Relaxed structures from a DFT study of a free-standing (111) film of 4 cation layers cut from polar orthorhombic (Pca21) ZrO2; polar axis c, with 1 × (F⁻ added on the positive face and O replaced by F on the negative face) per 46 Å² cell

They can include metastable forms, forms that only their symmetry keeps from distorting, and reference structures, such as a clean host or a free molecule. Many lattices were held, and may come from another functional. Learned potentials proposed many of the starting structures, and made any amorphous part.

A film (2 F, 31 O and 16 Zr atoms), relaxed in r2SCAN+rVV10:
49
Lattice="7.1749 0 0 3.5716 6.3778 0 0 0 25.6" pbc="T T F"
F 6.027 4.582 7.001
O 0.825 0.239 7.584
O 8.783 5.78 7.591
O 3.661 2.558 7.752
Zr 3.542 4.938 8.271
Zr 5.24 1.333 8.494
Zr 1.837 1.697 8.485
O 6.942 2.547 8.474
Zr 7.22 4.657 8.582
O 3.375 0.296 9.157
O 9.1 3.753 9.263
O 5.089 4.622 9.517
O 6.394 0.004 9.757
O 4.671 2.05 10.438
O 1.591 1.44 10.517
O 7.258 4.631 10.82
Zr 3.487 0.444 11.296
Zr 8.857 3.383 11.443
Zr 5.372 3.724 11.387
Zr 7.185 0.236 11.585
O 3.364 4.49 11.676
O 6.979 2.301 12.107
O 5.467 5.804 12.258
O 5.166 0.162 12.391
O 2.884 2.02 12.627
O 8.254 4.041 13.427
O 5.198 3.478 13.517
O 7.244 0.277 13.84
Zr 7.048 2.473 14.232
Zr 8.956 5.706 14.359
Zr 3.588 2.285 14.51
Zr 5.236 5.409 14.48
O 3.377 0.13 14.561
O 3.366 4.302 15.099
O 5.437 1.457 15.195
O 1.588 2.101 15.315
O 6.515 4.045 15.627
O 8.773 5.546 16.441
O 4.621 6.066 16.433
O 3.655 2.333 16.789
Zr 5.177 1 17.297
Zr 1.751 1.449 17.269
Zr 3.439 4.448 17.291
Zr 7.008 4.353 17.538
O 6.91 2.024 17.576
O 3.328 0.108 18.032
O 8.882 3.49 18.053
O 5.153 4.086 18.255
F 9.933 6.028 18.599

A film (2 F, 31 O and 16 Zr atoms), relaxed in r2SCAN+rVV10:
49
Lattice="7.1749 0 0 3.5716 6.3778 0 0 0 25.6" pbc="T T F"
F 8.39 3.354 7.011
O 0.97 0.121 7.531
O 8.785 5.86 7.618
O 3.677 2.61 7.798
Zr 3.472 4.958 8.315
Zr 1.768 1.762 8.36
Zr 5.151 1.374 8.552
O 6.833 2.543 8.645
Zr 7.349 4.602 8.647
O 3.363 0.267 9.144
O 9.124 3.802 9.39
O 5.167 4.547 9.375
O 6.432 0.005 9.752
O 1.581 1.459 10.473
O 4.605 2.057 10.488
O 7.267 4.65 10.815
Zr 3.452 0.448 11.275
Zr 5.374 3.742 11.348
Zr 8.872 3.364 11.474
Zr 7.182 0.265 11.585
O 3.388 4.497 11.651
O 6.963 2.32 12.096
O 5.454 5.805 12.235
O 5.154 0.162 12.375
O 2.838 2.009 12.645
O 8.24 4.051 13.433
O 5.184 3.481 13.497
O 7.238 0.292 13.832
Zr 7.03 2.485 14.226
Zr 8.943 5.723 14.344
Zr 3.575 2.293 14.511
Zr 5.222 5.411 14.47
O 3.361 0.134 14.555
O 3.354 4.311 15.087
O 5.423 1.463 15.189
O 1.571 2.115 15.316
O 6.489 4.049 15.621
O 8.756 5.551 16.431
O 4.605 6.074 16.422
O 3.641 2.339 16.782
Zr 5.161 1.003 17.291
Zr 1.733 1.456 17.263
Zr 3.424 4.455 17.282
Zr 6.993 4.36 17.531
O 6.893 2.031 17.572
O 3.314 0.114 18.026
O 8.867 3.498 18.047
O 5.137 4.098 18.247
F 9.919 6.035 18.589
